Relaxed structures: In0.0625Al0.125Ga0.8125N/Al0.375Ga0.625N on GaN(10−10)

Each layer is strained to the substrate's lattice, and an alloy is one quasirandom cell.

A superlattice of the two layers (Al16Ga46In2N64), relaxed in r2SCAN:
128
Lattice="10.362 0 0 0 6.364 0 0 0 21.9202" pbc="T T T"
N 5.843 4.775 0.842
Ga 3.872 1.583 0.948
N 5.83 1.587 0.94
Ga 9.07 1.582 0.932
Ga 3.882 4.779 0.932
Ga 9.063 4.782 0.917
N 0.673 1.552 0.975
N 0.663 4.812 0.967
N 3.237 3.186 1.843
Ga 6.471 3.209 1.802
N 8.435 3.184 1.845
Ga 6.46 6.334 1.815
Ga 1.292 3.186 1.851
Al 1.3 6.36 1.858
N 3.198 6.357 1.883
N 8.418 6.362 1.864
N 5.787 3.288 3.594
N 5.714 6.25 3.591
N 0.69 3.19 3.697
Ga 3.856 3.201 3.68
Ga 9.108 3.198 3.683
Al 3.839 6.342 3.671
Ga 9.121 6.348 3.683
N 0.706 6.355 3.654
Ga 1.309 1.588 4.616
N 3.281 1.555 4.589
In 6.477 1.576 4.573
N 8.594 1.588 4.621
Ga 1.308 4.775 4.63
N 3.251 4.807 4.608
Ga 6.462 4.779 4.587
N 8.43 4.777 4.617
N 5.843 4.771 6.445
N 0.709 1.629 6.484
Ga 3.846 1.597 6.472
N 5.781 1.592 6.547
Ga 9.116 1.596 6.483
N 0.667 4.734 6.478
Ga 3.88 4.766 6.456
Ga 9.067 4.768 6.466
Ga 6.47 0.006 7.379
N 8.438 0.003 7.395
Al 1.306 3.188 7.378
N 3.198 3.193 7.412
Ga 6.461 3.175 7.388
N 8.422 3.179 7.4
Ga 1.296 6.357 7.374
N 3.235 6.353 7.372
N 0.683 0.005 9.214
Ga 3.855 0.013 9.211
Ga 9.101 0.012 9.238
N 5.791 0.083 9.172
N 5.719 3.093 9.165
N 0.701 3.177 9.17
Al 3.839 3.168 9.201
Ga 9.116 3.171 9.228
Ga 1.296 1.594 10.145
N 3.243 1.626 10.123
Ga 6.469 1.6 10.127
N 3.272 4.738 10.123
Ga 1.296 4.77 10.145
N 8.443 1.6 10.185
In 6.483 4.757 10.18
N 8.605 4.766 10.201
N 0.61 1.552 11.981
Ga 3.872 1.589 11.967
N 5.839 1.595 11.976
Al 9.063 1.592 11.979
N 0.653 4.813 12.001
Ga 3.835 4.778 12.004
Al 9.114 4.774 12.005
N 5.774 4.772 12.162
N 8.452 0 12.835
Al 1.28 0.011 12.878
N 3.188 0.017 12.92
Ga 6.48 0.021 12.933
Ga 1.258 3.172 12.883
N 3.211 3.168 12.883
Ga 6.503 3.165 12.932
N 8.491 3.184 12.883
N 0.657 0.005 14.662
Al 3.873 0.01 14.696
Ga 9.061 0.007 14.701
N 0.583 3.179 14.708
Ga 3.888 3.175 14.703
Al 9.042 3.175 14.709
N 5.796 0.053 14.758
N 5.857 3.133 14.761
Ga 1.281 1.595 15.605
N 3.242 1.559 15.583
Al 6.478 1.586 15.631
N 8.396 1.622 15.617
N 8.451 4.744 15.612
Ga 1.281 4.771 15.597
N 3.253 4.807 15.57
Ga 6.474 4.78 15.606
N 0.606 1.631 17.44
Ga 3.876 1.596 17.422
N 5.847 1.59 17.402
Al 9.057 1.596 17.405
N 0.616 4.734 17.438
Ga 3.865 4.77 17.42
N 5.826 4.775 17.429
Al 9.067 4.77 17.408
Ga 1.252 0.002 18.32
N 3.214 0.003 18.316
Ga 6.502 0.002 18.316
N 8.487 0 18.293
Al 1.272 3.181 18.317
Ga 6.481 3.182 18.321
N 8.448 3.184 18.259
N 3.19 3.181 18.353
N 0.659 3.183 20.107
Al 3.871 3.184 20.127
N 5.791 3.215 20.146
Ga 9.063 3.186 20.115
N 5.852 6.333 20.144
Ga 3.888 6.362 20.133
Al 9.046 6.359 20.114
N 0.585 6.363 20.151
Ga 1.289 1.587 21.041
N 3.259 1.624 21.015
Ga 6.467 1.596 21.027
N 8.436 1.558 21.001
N 3.248 4.74 21.01
Ga 1.289 4.776 21.038
Al 6.467 4.769 21.002
N 8.381 4.806 20.993
